Relaxed structures from a DFT study of these cases:
- a 2-atom Sb cluster on W(110)
- a single Sb adatom on W(110)
- a 3-atom Sb cluster on W(110)
- a 4-atom Sb cluster on W(110)
- a 5-atom Sb cluster on W(110)
- a 6-atom Sb cluster on W(110)

They can include metastable forms and reference structures, such as a clean host or a free molecule. Learned potentials proposed many of the starting structures, and made any amorphous part.

A slab (Sb3W96), relaxed in RPBE with the first 48 atoms held:
99
Lattice="11.0765 -7.8323 0 7.3843 10.443 0 0 0 25.4863" pbc="T T F"
W 7.384 -5.222 2.023
W 10.153 -5.222 2.023
W 3.692 -2.61 2.023
W 6.462 -2.61 2.023
W 9.231 -2.61 2.023
W 12 -2.61 2.023
W 0 0 2.023
W 2.769 0 2.023
W 5.538 0 2.023
W 8.307 0 2.023
W 11.076 0 2.023
W 13.846 0 2.023
W 1.846 2.61 2.023
W 4.615 2.61 2.023
W 7.384 2.61 2.023
W 10.153 2.61 2.023
W 12.923 2.61 2.023
W 15.692 2.61 2.023
W 3.693 5.222 2.023
W 6.462 5.222 2.023
W 9.231 5.222 2.023
W 12 5.222 2.023
W 5.538 7.832 2.023
W 8.307 7.832 2.023
W 9.231 -6.527 4.284
W 5.538 -3.916 4.284
W 8.307 -3.916 4.284
W 11.076 -3.916 4.284
W 1.846 -1.306 4.284
W 4.615 -1.306 4.284
W 7.384 -1.306 4.284
W 10.153 -1.306 4.284
W 12.923 -1.306 4.284
W 0.923 1.306 4.284
W 3.692 1.306 4.284
W 6.462 1.306 4.284
W 9.231 1.306 4.284
W 12 1.306 4.284
W 14.769 1.306 4.284
W 2.769 3.916 4.284
W 5.538 3.916 4.284
W 8.307 3.916 4.284
W 11.076 3.916 4.284
W 13.846 3.916 4.284
W 4.615 6.527 4.284
W 7.384 6.527 4.284
W 10.153 6.527 4.284
W 6.462 9.138 4.284
W 7.382 -5.22 6.549
W 10.156 -5.237 6.542
W 3.694 -2.613 6.549
W 6.464 -2.607 6.547
W 2.753 -0.003 6.542
W 13.853 0.015 6.523
W 10.15 2.606 6.548
W 12.918 2.616 6.549
W 15.683 2.614 6.546
W 6.473 5.233 6.523
W 9.237 5.219 6.549
W 12 5.223 6.546
W 5.54 7.835 6.545
W 8.313 7.825 6.546
W 7.37 10.423 6.519
W 9.241 -2.618 6.569
W 12.006 -2.62 6.576
W 5.528 0.008 6.569
W 8.306 -0.002 6.563
W 11.081 -0.006 6.564
W 1.853 2.621 6.577
W 4.604 2.614 6.576
W 7.378 2.613 6.564
W 3.699 5.231 6.559
W 5.538 -3.917 8.725
W 8.302 -3.924 8.729
W 4.61 -1.314 8.729
W 7.382 -1.31 8.733
W 0.881 1.246 8.741
W 9.226 1.299 8.733
W 11.991 1.319 8.73
W 14.757 1.311 8.711
W 8.323 3.912 8.73
W 11.073 3.911 8.729
W 13.836 3.922 8.734
W 16.596 3.921 8.718
W 7.394 6.518 8.711
W 10.162 6.52 8.734
W 4.632 6.551 8.714
W 6.468 9.147 8.709
W 9.242 9.121 8.718
W 11.03 -3.977 8.803
W 10.142 -1.308 8.788
W 12.982 -1.25 8.751
W 3.65 1.242 8.803
W 6.462 1.294 8.788
W 5.571 3.99 8.751
W 2.812 3.976 8.857
Sb 11.921 -2.388 11.009
Sb 4.85 2.611 11.009
Sb 1.684 2.384 11.081

A slab (Sb3W96), relaxed in PBEsol with the first 48 atoms held:
99
Lattice="10.9275 -7.7269 0 7.285 10.3025 0 0 0 25.1433" pbc="T T F"
W 7.285 -5.151 1.995
W 10.017 -5.151 1.995
W 3.643 -2.575 1.995
W 6.375 -2.575 1.995
W 9.106 -2.575 1.995
W 11.838 -2.575 1.995
W 0 0 1.995
W 2.732 0 1.995
W 5.464 0 1.995
W 8.195 0 1.995
W 10.927 0 1.995
W 13.659 0 1.995
W 1.821 2.575 1.995
W 4.553 2.575 1.995
W 7.285 2.575 1.995
W 10.017 2.575 1.995
W 12.749 2.575 1.995
W 15.481 2.575 1.995
W 3.643 5.151 1.995
W 6.375 5.151 1.995
W 9.106 5.151 1.995
W 11.838 5.151 1.995
W 5.464 7.727 1.995
W 8.195 7.727 1.995
W 9.106 -6.439 4.227
W 5.464 -3.863 4.227
W 8.195 -3.863 4.227
W 10.927 -3.863 4.227
W 1.821 -1.288 4.227
W 4.553 -1.288 4.227
W 7.285 -1.288 4.227
W 10.017 -1.288 4.227
W 12.749 -1.288 4.227
W 0.911 1.288 4.227
W 3.643 1.288 4.227
W 6.375 1.288 4.227
W 9.106 1.288 4.227
W 11.838 1.288 4.227
W 14.57 1.288 4.227
W 2.732 3.863 4.227
W 5.464 3.863 4.227
W 8.195 3.863 4.227
W 10.927 3.863 4.227
W 13.659 3.863 4.227
W 4.553 6.439 4.227
W 7.285 6.44 4.227
W 10.017 6.44 4.227
W 6.375 9.015 4.227
W 10.018 -5.167 6.449
W 2.717 -0.004 6.449
W 13.667 0.015 6.432
W 6.385 5.163 6.432
W 7.271 10.283 6.429
W 7.283 -5.149 6.458
W 3.645 -2.577 6.458
W 6.377 -2.572 6.456
W 9.116 -2.582 6.477
W 11.844 -2.584 6.482
W 5.454 0.007 6.477
W 8.194 -0.002 6.473
W 10.931 -0.005 6.471
W 1.828 2.585 6.483
W 4.543 2.578 6.482
W 7.279 2.577 6.472
W 10.014 2.571 6.456
W 12.744 2.58 6.458
W 15.472 2.579 6.456
W 9.112 5.148 6.458
W 3.65 5.162 6.466
W 11.839 5.152 6.455
W 5.466 7.73 6.455
W 8.202 7.72 6.456
W 8.188 -3.871 8.614
W 4.549 -1.298 8.614
W 7.282 -1.292 8.618
W 12.807 -1.231 8.627
W 0.868 1.227 8.619
W 9.103 1.283 8.618
W 11.829 1.302 8.613
W 14.559 1.293 8.596
W 5.498 3.937 8.627
W 8.212 3.86 8.613
W 10.925 3.86 8.61
W 13.649 3.869 8.616
W 16.371 3.869 8.603
W 7.294 6.431 8.596
W 10.025 6.432 8.616
W 12.747 6.437 8.608
W 4.57 6.464 8.6
W 6.381 9.024 8.593
W 9.118 8.998 8.603
W 10.881 -3.924 8.676
W 10.006 -1.289 8.67
W 3.601 1.224 8.676
W 6.376 1.277 8.67
W 2.772 3.921 8.73
Sb 11.762 -2.371 10.843
Sb 4.771 2.572 10.843
Sb 1.672 2.366 10.916

A slab (Sb3W96), relaxed in RPBE with the first 48 atoms held:
99
Lattice="11.0765 -7.8323 0 7.3843 10.443 0 0 0 25.4863" pbc="T T F"
W 7.384 -5.222 2.023
W 10.153 -5.222 2.023
W 3.692 -2.61 2.023
W 6.462 -2.61 2.023
W 9.231 -2.61 2.023
W 12 -2.61 2.023
W 0 0 2.023
W 2.769 0 2.023
W 5.538 0 2.023
W 8.307 0 2.023
W 11.076 0 2.023
W 13.846 0 2.023
W 1.846 2.61 2.023
W 4.615 2.61 2.023
W 7.384 2.61 2.023
W 10.153 2.61 2.023
W 12.923 2.61 2.023
W 15.692 2.61 2.023
W 3.693 5.222 2.023
W 6.462 5.222 2.023
W 9.231 5.222 2.023
W 12 5.222 2.023
W 5.538 7.832 2.023
W 8.307 7.832 2.023
W 9.231 -6.527 4.284
W 5.538 -3.916 4.284
W 8.307 -3.916 4.284
W 11.076 -3.916 4.284
W 1.846 -1.306 4.284
W 4.615 -1.306 4.284
W 7.384 -1.306 4.284
W 10.153 -1.306 4.284
W 12.923 -1.306 4.284
W 0.923 1.306 4.284
W 3.692 1.306 4.284
W 6.462 1.306 4.284
W 9.231 1.306 4.284
W 12 1.306 4.284
W 14.769 1.306 4.284
W 2.769 3.916 4.284
W 5.538 3.916 4.284
W 8.307 3.916 4.284
W 11.076 3.916 4.284
W 13.846 3.916 4.284
W 4.615 6.527 4.284
W 7.384 6.527 4.284
W 10.153 6.527 4.284
W 6.462 9.138 4.284
W 11.073 -7.826 6.547
W 7.391 -5.223 6.547
W 5.529 -0.013 6.539
W 16.608 0.002 6.547
W 7.393 2.623 6.539
W 12.926 2.605 6.547
W 9.24 5.235 6.529
W 12.007 5.216 6.547
W 8.3 7.838 6.548
W 11.067 7.819 6.529
W 10.156 -5.218 6.554
W 6.461 -2.612 6.557
W 9.223 -2.602 6.558
W 11.999 -2.611 6.56
W 2.768 -0.001 6.558
W 8.297 0.007 6.575
W 11.066 0.004 6.558
W 13.843 -0.004 6.554
W 1.857 2.607 6.558
W 4.626 2.603 6.575
W 10.155 2.612 6.557
W 15.692 2.611 6.551
W 3.699 5.212 6.558
W 6.462 5.223 6.557
W 8.305 -3.915 8.734
W 11.077 -3.915 8.73
W 4.573 -1.364 8.741
W 10.13 -1.288 8.739
W 12.922 -1.306 8.73
W 0.924 1.304 8.734
W 6.462 1.305 8.746
W 11.998 1.307 8.734
W 14.771 1.308 8.732
W 17.527 1.313 8.731
W 2.793 3.899 8.738
W 11.099 3.912 8.722
W 13.857 3.908 8.73
W 16.613 3.913 8.732
W 8.349 3.975 8.741
W 4.617 6.526 8.734
W 7.373 6.547 8.722
W 10.153 6.527 8.699
W 12.934 6.507 8.722
W 9.208 9.142 8.722
W 7.386 -1.325 8.793
W 3.673 1.3 8.792
W 9.249 1.31 8.792
W 5.537 3.936 8.792
Sb 5.448 -0.132 10.982
Sb 7.475 2.743 10.983
Sb 6.44 1.319 13.17

A slab (Sb3W96), relaxed in PBEsol with the first 48 atoms held:
99
Lattice="10.9275 -7.7269 0 7.285 10.3025 0 0 0 25.1433" pbc="T T F"
W 7.285 -5.151 1.995
W 10.017 -5.151 1.995
W 3.643 -2.575 1.995
W 6.375 -2.575 1.995
W 9.106 -2.575 1.995
W 11.838 -2.575 1.995
W 0 0 1.995
W 2.732 0 1.995
W 5.464 0 1.995
W 8.195 0 1.995
W 10.927 0 1.995
W 13.659 0 1.995
W 1.821 2.575 1.995
W 4.553 2.575 1.995
W 7.285 2.575 1.995
W 10.017 2.575 1.995
W 12.749 2.575 1.995
W 15.481 2.575 1.995
W 3.643 5.151 1.995
W 6.375 5.151 1.995
W 9.106 5.151 1.995
W 11.838 5.151 1.995
W 5.464 7.727 1.995
W 8.195 7.727 1.995
W 9.106 -6.439 4.227
W 5.464 -3.863 4.227
W 8.195 -3.863 4.227
W 10.927 -3.863 4.227
W 1.821 -1.288 4.227
W 4.553 -1.288 4.227
W 7.285 -1.288 4.227
W 10.017 -1.288 4.227
W 12.749 -1.288 4.227
W 0.911 1.288 4.227
W 3.643 1.288 4.227
W 6.375 1.288 4.227
W 9.106 1.288 4.227
W 11.838 1.288 4.227
W 14.57 1.288 4.227
W 2.732 3.863 4.227
W 5.464 3.863 4.227
W 8.195 3.863 4.227
W 10.927 3.863 4.227
W 13.659 3.863 4.227
W 4.553 6.439 4.227
W 7.285 6.44 4.227
W 10.017 6.44 4.227
W 6.375 9.015 4.227
W 5.454 -0.013 6.442
W 7.295 2.589 6.442
W 9.116 5.166 6.437
W 10.917 7.713 6.437
W 10.924 -7.721 6.456
W 7.292 -5.152 6.455
W 10.02 -5.147 6.462
W 6.374 -2.577 6.466
W 9.1 -2.567 6.467
W 11.838 -2.576 6.467
W 2.731 0 6.466
W 8.186 0.007 6.482
W 10.917 0.003 6.467
W 13.656 -0.004 6.462
W 16.385 0.001 6.456
W 1.832 2.572 6.467
W 4.563 2.569 6.482
W 10.018 2.576 6.466
W 12.752 2.57 6.456
W 15.481 2.576 6.458
W 3.649 5.142 6.467
W 11.845 5.146 6.457
W 6.374 5.153 6.466
W 8.188 7.732 6.457
W 8.194 -3.862 8.617
W 10.928 -3.862 8.612
W 4.512 -1.345 8.617
W 9.994 -1.272 8.624
W 12.748 -1.289 8.612
W 0.912 1.287 8.617
W 6.375 1.288 8.612
W 11.837 1.289 8.617
W 14.572 1.291 8.614
W 17.291 1.295 8.613
W 2.755 3.847 8.623
W 8.236 3.921 8.617
W 10.95 3.859 8.606
W 13.67 3.856 8.612
W 16.389 3.86 8.613
W 4.554 6.438 8.617
W 10.017 6.439 8.583
W 12.76 6.42 8.606
W 7.273 6.459 8.606
W 9.084 9.019 8.607
W 7.285 -1.307 8.675
W 3.624 1.281 8.675
W 9.125 1.294 8.675
W 5.463 3.883 8.675
Sb 5.381 -0.12 10.814
Sb 7.367 2.696 10.814
Sb 6.349 1.306 12.962

A slab (Sb4W96), relaxed in r2SCAN+rVV10 with the first 48 atoms held:
100
Lattice="10.9521 -7.7443 0 7.3014 10.3257 0 0 0 25.2" pbc="T T F"
W 7.301 -5.163 2
W 10.039 -5.163 2
W 3.651 -2.581 2
W 6.389 -2.581 2
W 9.127 -2.581 2
W 11.865 -2.581 2
W 0 0 2
W 2.738 0 2
W 5.476 0 2
W 8.214 0 2
W 10.952 0 2
W 13.69 0 2
W 1.825 2.581 2
W 4.563 2.581 2
W 7.301 2.581 2
W 10.039 2.581 2
W 12.778 2.581 2
W 15.516 2.581 2
W 3.651 5.163 2
W 6.389 5.163 2
W 9.127 5.163 2
W 11.865 5.163 2
W 5.476 7.744 2
W 8.214 7.744 2
W 9.127 -6.454 4.236
W 5.476 -3.872 4.236
W 8.214 -3.872 4.236
W 10.952 -3.872 4.236
W 1.825 -1.291 4.236
W 4.563 -1.291 4.236
W 7.301 -1.291 4.236
W 10.039 -1.291 4.236
W 12.778 -1.291 4.236
W 0.913 1.291 4.236
W 3.651 1.291 4.236
W 6.389 1.291 4.236
W 9.127 1.291 4.236
W 11.865 1.291 4.236
W 14.603 1.291 4.236
W 2.738 3.872 4.236
W 5.476 3.872 4.236
W 8.214 3.872 4.236
W 10.952 3.872 4.236
W 13.69 3.872 4.236
W 4.563 6.454 4.236
W 7.301 6.454 4.236
W 10.039 6.454 4.236
W 6.389 9.035 4.236
W 7.314 2.598 6.448
W 11.853 5.146 6.448
W 10.036 -5.16 6.497
W 6.391 -2.571 6.507
W 9.115 -2.582 6.502
W 11.856 -2.579 6.484
W 14.599 -2.58 6.474
W 0.008 -0.002 6.484
W 2.75 0.001 6.502
W 5.474 -0.011 6.507
W 8.219 0.008 6.484
W 10.963 0.012 6.451
W 13.694 0 6.475
W 16.424 0 6.475
W 1.829 2.578 6.497
W 4.577 2.585 6.471
W 10.044 2.583 6.47
W 12.784 2.576 6.473
W 15.519 2.58 6.474
W 6.382 5.168 6.473
W 9.122 5.161 6.47
W 14.59 5.16 6.471
W 8.203 7.732 6.452
W 10.947 7.736 6.484
W 13.681 -3.858 8.636
W 12.789 -1.292 8.636
W 15.509 -1.287 8.643
W 6.438 1.345 8.65
W 9.141 1.306 8.624
W 11.871 1.28 8.624
W 14.609 1.287 8.643
W 17.33 1.292 8.636
W 5.465 3.889 8.625
W 8.203 3.871 8.619
W 10.964 3.873 8.619
W 13.701 3.856 8.624
W 16.437 3.858 8.636
W 10.025 6.438 8.624
W 12.729 6.399 8.65
W 7.296 6.464 8.624
W 11.86 -6.439 8.692
W 8.172 -3.937 8.71
W 10.957 -3.887 8.691
W 10.071 -1.216 8.653
W 3.693 1.356 8.71
W 9.095 8.96 8.653
W 4.528 -1.336 8.756
W 7.337 -1.246 8.756
Sb 9.366 -2.574 10.877
Sb 2.498 -0.007 10.877
Sb 6.265 -2.844 10.958
Sb 5.599 0.263 10.958

A slab (Sb4W96), relaxed in r2SCAN+rVV10 with the first 48 atoms held:
100
Lattice="10.9521 -7.7443 0 7.3014 10.3257 0 0 0 25.2" pbc="T T F"
W 7.301 -5.163 2
W 10.039 -5.163 2
W 3.651 -2.581 2
W 6.389 -2.581 2
W 9.127 -2.581 2
W 11.865 -2.581 2
W 0 0 2
W 2.738 0 2
W 5.476 0 2
W 8.214 0 2
W 10.952 0 2
W 13.69 0 2
W 1.825 2.581 2
W 4.563 2.581 2
W 7.301 2.581 2
W 10.039 2.581 2
W 12.778 2.581 2
W 15.516 2.581 2
W 3.651 5.163 2
W 6.389 5.163 2
W 9.127 5.163 2
W 11.865 5.163 2
W 5.476 7.744 2
W 8.214 7.744 2
W 9.127 -6.454 4.236
W 5.476 -3.872 4.236
W 8.214 -3.872 4.236
W 10.952 -3.872 4.236
W 1.825 -1.291 4.236
W 4.563 -1.291 4.236
W 7.301 -1.291 4.236
W 10.039 -1.291 4.236
W 12.778 -1.291 4.236
W 0.913 1.291 4.236
W 3.651 1.291 4.236
W 6.389 1.291 4.236
W 9.127 1.291 4.236
W 11.865 1.291 4.236
W 14.603 1.291 4.236
W 2.738 3.872 4.236
W 5.476 3.872 4.236
W 8.214 3.872 4.236
W 10.952 3.872 4.236
W 13.69 3.872 4.236
W 4.563 6.454 4.236
W 7.301 6.454 4.236
W 10.039 6.454 4.236
W 6.389 9.035 4.236
W 11.873 -2.56 6.439
W 3.651 5.144 6.444
W 10.952 -7.731 6.484
W 7.311 -5.168 6.502
W 10.029 -5.165 6.495
W 12.773 -5.149 6.462
W 6.395 -2.591 6.495
W 9.135 -2.574 6.467
W 2.735 0.005 6.488
W 5.478 -0.006 6.471
W 8.212 0.005 6.475
W 10.946 0.011 6.469
W 13.693 -0.006 6.474
W 4.569 2.573 6.472
W 7.304 2.582 6.471
W 10.035 2.586 6.48
W 12.776 2.565 6.459
W 15.515 2.571 6.498
W 6.39 5.159 6.481
W 9.122 5.174 6.481
W 11.871 5.159 6.496
W 5.472 7.735 6.464
W 8.203 7.749 6.5
W 10.948 7.744 6.488
W 10.987 -3.804 8.633
W 4.574 -1.293 8.638
W 7.303 -1.284 8.639
W 10.021 -1.267 8.623
W 12.76 -1.299 8.607
W 3.663 1.292 8.635
W 6.396 1.283 8.636
W 9.115 1.301 8.644
W 11.865 1.295 8.619
W 5.492 3.849 8.638
W 2.758 3.867 8.601
W 8.207 3.887 8.634
W 10.939 3.877 8.64
W 4.522 6.373 8.628
W 10.025 6.469 8.643
W 5.474 -3.861 8.696
W 8.252 -3.806 8.708
W 1.849 -1.272 8.696
W 14.589 1.248 8.692
W 17.335 1.302 8.672
W 0.959 1.355 8.684
W 13.671 3.785 8.663
W 7.29 6.437 8.709
W 16.402 3.834 8.754
Sb 16.262 -0.094 10.845
Sb 10.248 -4.938 10.945
Sb 0.234 -0.157 10.918
Sb 14.4 5.157 10.875

A slab (Sb4W96), relaxed in r2SCAN+rVV10 with the first 48 atoms held:
100
Lattice="10.9521 -7.7443 0 7.3014 10.3257 0 0 0 25.2" pbc="T T F"
W 7.301 -5.163 2
W 10.039 -5.163 2
W 3.651 -2.581 2
W 6.389 -2.581 2
W 9.127 -2.581 2
W 11.865 -2.581 2
W 0 0 2
W 2.738 0 2
W 5.476 0 2
W 8.214 0 2
W 10.952 0 2
W 13.69 0 2
W 1.825 2.581 2
W 4.563 2.581 2
W 7.301 2.581 2
W 10.039 2.581 2
W 12.778 2.581 2
W 15.516 2.581 2
W 3.651 5.163 2
W 6.389 5.163 2
W 9.127 5.163 2
W 11.865 5.163 2
W 5.476 7.744 2
W 8.214 7.744 2
W 9.127 -6.454 4.236
W 5.476 -3.872 4.236
W 8.214 -3.872 4.236
W 10.952 -3.872 4.236
W 1.825 -1.291 4.236
W 4.563 -1.291 4.236
W 7.301 -1.291 4.236
W 10.039 -1.291 4.236
W 12.778 -1.291 4.236
W 0.913 1.291 4.236
W 3.651 1.291 4.236
W 6.389 1.291 4.236
W 9.127 1.291 4.236
W 11.865 1.291 4.236
W 14.603 1.291 4.236
W 2.738 3.872 4.236
W 5.476 3.872 4.236
W 8.214 3.872 4.236
W 10.952 3.872 4.236
W 13.69 3.872 4.236
W 4.563 6.454 4.236
W 7.301 6.454 4.236
W 10.039 6.454 4.236
W 6.389 9.035 4.236
W 7.307 -5.156 6.476
W 10.043 -5.166 6.475
W 3.647 -2.577 6.478
W 6.385 -2.579 6.475
W 9.122 -2.589 6.476
W 11.859 -2.597 6.451
W 14.601 -2.577 6.495
W 0.006 -0.001 6.478
W 2.738 0 6.475
W 5.471 0.002 6.477
W 8.201 -0.01 6.451
W 10.949 -0.004 6.485
W 13.684 0.004 6.494
W 16.423 0 6.496
W 1.829 2.577 6.478
W 4.567 2.586 6.474
W 7.306 2.582 6.495
W 10.046 2.577 6.494
W 12.78 2.586 6.486
W 15.528 2.592 6.451
W 6.389 5.163 6.501
W 9.128 5.158 6.495
W 11.87 5.179 6.451
W 8.21 7.739 6.475
W 9.134 -6.454 8.625
W 5.473 -3.866 8.625
W 8.214 -3.872 8.643
W 10.955 -3.879 8.624
W 12.724 -1.356 8.647
W 1.827 -1.289 8.638
W 4.557 -1.286 8.643
W 7.294 -1.29 8.625
W 10.025 -1.311 8.622
W 9.083 1.218 8.647
W 0.919 1.286 8.643
W 3.649 1.288 8.638
W 6.369 1.29 8.637
W 14.646 1.363 8.647
W 2.744 3.854 8.637
W 11.006 3.937 8.647
W 13.704 3.893 8.622
W 10.034 6.472 8.637
W 6.408 9.036 8.637
W 5.478 3.874 8.651
W 8.215 3.872 8.72
W 4.563 6.454 8.72
W 7.3 6.452 8.652
W 11.865 1.291 8.77
Sb 13.563 0.09 10.783
Sb 10.167 2.492 10.783
Sb 12.948 0.553 13.536
Sb 10.81 2.071 13.536

A slab (Sb4W96), relaxed in RPBE with the first 48 atoms held:
100
Lattice="11.0765 -7.8323 0 7.3843 10.443 0 0 0 25.4863" pbc="T T F"
W 7.384 -5.222 2.023
W 10.153 -5.222 2.023
W 3.692 -2.61 2.023
W 6.462 -2.61 2.023
W 9.231 -2.61 2.023
W 12 -2.61 2.023
W 0 0 2.023
W 2.769 0 2.023
W 5.538 0 2.023
W 8.307 0 2.023
W 11.076 0 2.023
W 13.846 0 2.023
W 1.846 2.61 2.023
W 4.615 2.61 2.023
W 7.384 2.61 2.023
W 10.153 2.61 2.023
W 12.923 2.61 2.023
W 15.692 2.61 2.023
W 3.693 5.222 2.023
W 6.462 5.222 2.023
W 9.231 5.222 2.023
W 12 5.222 2.023
W 5.538 7.832 2.023
W 8.307 7.832 2.023
W 9.231 -6.527 4.284
W 5.538 -3.916 4.284
W 8.307 -3.916 4.284
W 11.076 -3.916 4.284
W 1.846 -1.306 4.284
W 4.615 -1.306 4.284
W 7.384 -1.306 4.284
W 10.153 -1.306 4.284
W 12.923 -1.306 4.284
W 0.923 1.306 4.284
W 3.692 1.306 4.284
W 6.462 1.306 4.284
W 9.231 1.306 4.284
W 12 1.306 4.284
W 14.769 1.306 4.284
W 2.769 3.916 4.284
W 5.538 3.916 4.284
W 8.307 3.916 4.284
W 11.076 3.916 4.284
W 13.846 3.916 4.284
W 4.615 6.527 4.284
W 7.384 6.527 4.284
W 10.153 6.527 4.284
W 6.462 9.138 4.284
W 14.765 -2.61 6.547
W 11.087 0.013 6.522
W 13.85 -0.001 6.547
W 16.61 0.001 6.548
W 4.63 2.613 6.543
W 7.397 2.628 6.519
W 10.158 2.612 6.543
W 12.93 2.605 6.546
W 15.695 2.61 6.547
W 6.454 5.227 6.546
W 9.226 5.22 6.543
W 11.987 5.205 6.519
W 14.754 5.22 6.543
W 8.297 7.819 6.522
W 10.15 -5.218 6.571
W 6.463 -2.599 6.582
W 9.217 -2.611 6.576
W 11.99 -2.608 6.558
W 0.01 -0.003 6.558
W 2.782 0 6.576
W 5.536 -0.012 6.582
W 8.312 0.009 6.558
W 1.85 2.608 6.571
W 11.072 7.824 6.558
W 13.839 -3.9 8.729
W 12.934 -1.306 8.727
W 15.686 -1.303 8.733
W 10.185 -1.23 8.747
W 9.245 1.322 8.716
W 12.005 1.295 8.713
W 14.775 1.303 8.733
W 17.526 1.306 8.728
W 6.511 1.36 8.745
W 5.529 3.932 8.716
W 8.296 3.915 8.708
W 11.087 3.917 8.708
W 13.855 3.9 8.716
W 16.622 3.901 8.729
W 7.379 6.537 8.713
W 10.139 6.51 8.716
W 12.873 6.472 8.745
W 9.199 9.062 8.748
W 11.992 -6.51 8.785
W 8.267 -3.983 8.805
W 11.084 -3.932 8.785
W 3.732 1.372 8.805
W 4.578 -1.352 8.852
W 7.422 -1.259 8.852
Sb 9.492 -2.612 11.007
Sb 2.508 0.002 11.007
Sb 6.341 -2.883 11.087
Sb 5.657 0.273 11.088

A slab (Sb4W96), relaxed in PBEsol with the first 48 atoms held:
100
Lattice="10.9275 -7.7269 0 7.285 10.3025 0 0 0 25.1433" pbc="T T F"
W 7.285 -5.151 1.995
W 10.017 -5.151 1.995
W 3.643 -2.575 1.995
W 6.375 -2.575 1.995
W 9.106 -2.575 1.995
W 11.838 -2.575 1.995
W 0 0 1.995
W 2.732 0 1.995
W 5.464 0 1.995
W 8.195 0 1.995
W 10.927 0 1.995
W 13.659 0 1.995
W 1.821 2.575 1.995
W 4.553 2.575 1.995
W 7.285 2.575 1.995
W 10.017 2.575 1.995
W 12.749 2.575 1.995
W 15.481 2.575 1.995
W 3.643 5.151 1.995
W 6.375 5.151 1.995
W 9.106 5.151 1.995
W 11.838 5.151 1.995
W 5.464 7.727 1.995
W 8.195 7.727 1.995
W 9.106 -6.439 4.227
W 5.464 -3.863 4.227
W 8.195 -3.863 4.227
W 10.927 -3.863 4.227
W 1.821 -1.288 4.227
W 4.553 -1.288 4.227
W 7.285 -1.288 4.227
W 10.017 -1.288 4.227
W 12.749 -1.288 4.227
W 0.911 1.288 4.227
W 3.643 1.288 4.227
W 6.375 1.288 4.227
W 9.106 1.288 4.227
W 11.838 1.288 4.227
W 14.57 1.288 4.227
W 2.732 3.863 4.227
W 5.464 3.863 4.227
W 8.195 3.863 4.227
W 10.927 3.863 4.227
W 13.659 3.863 4.227
W 4.553 6.439 4.227
W 7.285 6.44 4.227
W 10.017 6.44 4.227
W 6.375 9.015 4.227
W 10.938 0.013 6.431
W 7.297 2.592 6.428
W 11.826 5.135 6.428
W 8.185 7.714 6.431
W 10.014 -5.149 6.481
W 6.376 -2.565 6.487
W 9.094 -2.576 6.483
W 11.829 -2.574 6.466
W 14.566 -2.576 6.456
W 0.009 -0.002 6.466
W 2.744 0 6.482
W 5.462 -0.011 6.487
W 8.201 0.009 6.465
W 13.663 -0.001 6.456
W 16.387 0.001 6.456
W 1.825 2.573 6.481
W 4.567 2.579 6.451
W 10.021 2.577 6.453
W 12.755 2.571 6.456
W 15.484 2.576 6.456
W 14.556 5.148 6.451
W 6.367 5.156 6.456
W 9.102 5.15 6.453
W 10.922 7.718 6.465
W 13.653 -3.847 8.615
W 12.762 -1.289 8.611
W 15.475 -1.284 8.615
W 10.051 -1.212 8.624
W 6.425 1.344 8.623
W 9.122 1.306 8.602
W 11.843 1.277 8.598
W 14.575 1.285 8.615
W 17.289 1.289 8.612
W 13.669 3.847 8.601
W 16.398 3.847 8.615
W 5.454 3.88 8.601
W 8.185 3.863 8.593
W 10.938 3.864 8.593
W 7.28 6.449 8.598
W 10.001 6.421 8.602
W 12.698 6.383 8.623
W 9.072 8.939 8.624
W 11.83 -6.426 8.669
W 8.156 -3.931 8.679
W 10.935 -3.877 8.669
W 4.515 -1.332 8.725
W 7.323 -1.243 8.725
W 3.682 1.355 8.679
Sb 9.35 -2.58 10.842
Sb 2.488 0.005 10.842
Sb 6.266 -2.824 10.921
Sb 5.572 0.249 10.921
